Relaxed crystal structures

Sb2O2Te (I4/mmm), relaxed in r2SCAN+rVV10:
{"group": "I4/mmm", "cell": {"a": 3.858, "c": 12.372}, "sites": [["Sb", "4e", 0, 0, 0.3464], ["O", "4d", 0, 0.5, 0.25], ["Te", "2a", 0, 0, 0]]}

Sb2O2Se (I4/mmm), relaxed in r2SCAN+rVV10:
{"group": "I4/mmm", "cell": {"a": 3.771, "c": 11.756}, "sites": [["Sb", "4e", 0, 0, 0.3536], ["O", "4d", 0, 0.5, 0.25], ["Se", "2a", 0, 0, 0]]}

As2O2Te (I4/mmm), relaxed in r2SCAN+rVV10:
{"group": "I4/mmm", "cell": {"a": 3.643, "c": 11.774}, "sites": [["As", "4e", 0, 0, 0.3432], ["O", "4d", 0, 0.5, 0.25], ["Te", "2a", 0, 0, 0]]}

Th2N2Te (I4/mmm), relaxed in r2SCAN+rVV10:
{"group": "I4/mmm", "cell": {"a": 4.09, "c": 13.066}, "sites": [["Th", "4e", 0, 0, 0.3373], ["N", "4d", 0, 0.5, 0.25], ["Te", "2a", 0, 0, 0]]}
